Relaxed structures from a DFT study of gaseous Al(EtCp)Me2; name: (ethylcyclopentadienyl)dimethylaluminium

They can include metastable forms and fragments. An ion may have rearranged or come apart. Learned potentials proposed many of the starting structures.

The neutral form of Al(EtCp)Me2 (1 Al, 9 C and 15 H atoms, singlet), relaxed in ωB97X-D3(BJ):
25
pbc="F F F"
Al 0.169 0.31 -1.028
C -0.557 -1.513 0.057
C 0.364 -0.879 0.952
C 0.044 -0.283 2.299
C -1.324 0.397 2.378
C 1.626 -0.883 0.323
C 1.502 -1.518 -0.951
C 0.162 -1.954 -1.086
H -1.619 -1.676 0.239
H 0.1 -1.082 3.059
H 0.835 0.439 2.56
H -2.14 -0.314 2.172
H -1.4 1.221 1.651
H -1.497 0.815 3.381
H 2.527 -0.41 0.716
H 2.303 -1.668 -1.676
H -0.27 -2.433 -1.964
C -0.739 0.464 -2.77
H -0.924 1.513 -3.054
H -1.712 -0.059 -2.773
H -0.14 0.005 -3.577
C 0.608 2.088 -0.31
H 1.022 2.112 0.71
H 1.346 2.57 -0.978
H -0.285 2.738 -0.332

The cation of Al(EtCp)Me2 (1 Al, 9 C and 15 H atoms, charge +1, doublet), relaxed in ωB97X-D3(BJ):
25
pbc="F F F"
Al 0.207 0.208 -1.448
C -0.853 -1.102 0.342
C 0.229 -0.508 1.092
C 0.134 0.309 2.328
C -1.28 0.658 2.783
C 1.468 -0.866 0.408
C 1.163 -1.72 -0.636
C -0.305 -1.886 -0.67
H -1.912 -1.012 0.582
H 0.671 -0.25 3.119
H 0.746 1.217 2.178
H -1.865 -0.246 3.012
H -1.821 1.238 2.019
H -1.243 1.267 3.697
H 2.464 -0.541 0.712
H 1.866 -2.212 -1.31
H -0.849 -2.52 -1.371
C 0.136 -0.24 -3.333
H 0.865 0.395 -3.864
H -0.865 0.022 -3.719
H 0.338 -1.289 -3.588
C 0.179 1.987 -0.677
H 1.132 2.25 -0.191
H 0.029 2.691 -1.513
H -0.633 2.15 0.047

The anion of Al(EtCp)Me2 (1 Al, 9 C and 15 H atoms, charge -1, doublet), relaxed in ωB97X-D3(BJ):
25
pbc="F F F"
Al -0.971 0.589 -1.769
C -0.811 -1.533 0.132
C 0.201 -1.236 1.033
C 0.075 -1.151 2.534
C -0.098 0.281 3.057
C 1.388 -0.935 0.28
C 1.104 -1.05 -1.074
C -0.301 -1.374 -1.216
H -1.843 -1.792 0.388
H -0.784 -1.762 2.862
H 0.97 -1.601 3.004
H -1.011 0.736 2.642
H 0.746 0.917 2.744
H -0.163 0.308 4.16
H 2.344 -0.621 0.712
H 1.8 -0.89 -1.901
H -0.707 -1.907 -2.082
C -0.019 1.029 -3.483
H -0.502 1.868 -4.016
H 0.007 0.171 -4.181
H 1.029 1.323 -3.278
C -0.666 1.947 -0.342
H -1.418 1.916 0.464
H 0.329 1.81 0.12
H -0.699 2.959 -0.79
